Relaxed structures from a DFT study of gaseous InH(OH2); name: aquahydridoindium

They can include metastable forms and fragments. An ion may have rearranged or come apart. Learned potentials proposed many of the starting structures.

The neutral form of InH(OH2) (3 H, 1 In and 1 O atoms, singlet), relaxed in ωB97X-D3(BJ):
5
pbc="F F F"
In -0.16 -0.869 -1.684
H -0.926 0.792 -1.25
O 0.223 -0.315 0.883
H 1.029 -0.152 1.381
H -0.166 0.544 0.67

The cation of InH(OH2) (3 H, 1 In and 1 O atoms, charge +1, doublet), relaxed in ωB97X-D3(BJ):
5
pbc="F F F"
In 0.008 -0.981 -1.27
H -1.132 0.147 -1.985
O 0.326 0.097 0.755
H 0.898 -0.186 1.48
H -0.1 0.923 1.021

The anion of InH(OH2) (3 H, 1 In and 1 O atoms, charge -1, doublet), relaxed in ωB97X-D3(BJ):
5
pbc="F F F"
In 0.312 -0.981 -2.022
H -0.869 0.236 -1.143
O 0.106 0.439 1.412
H 0.817 -0.177 1.198
H -0.366 0.483 0.555
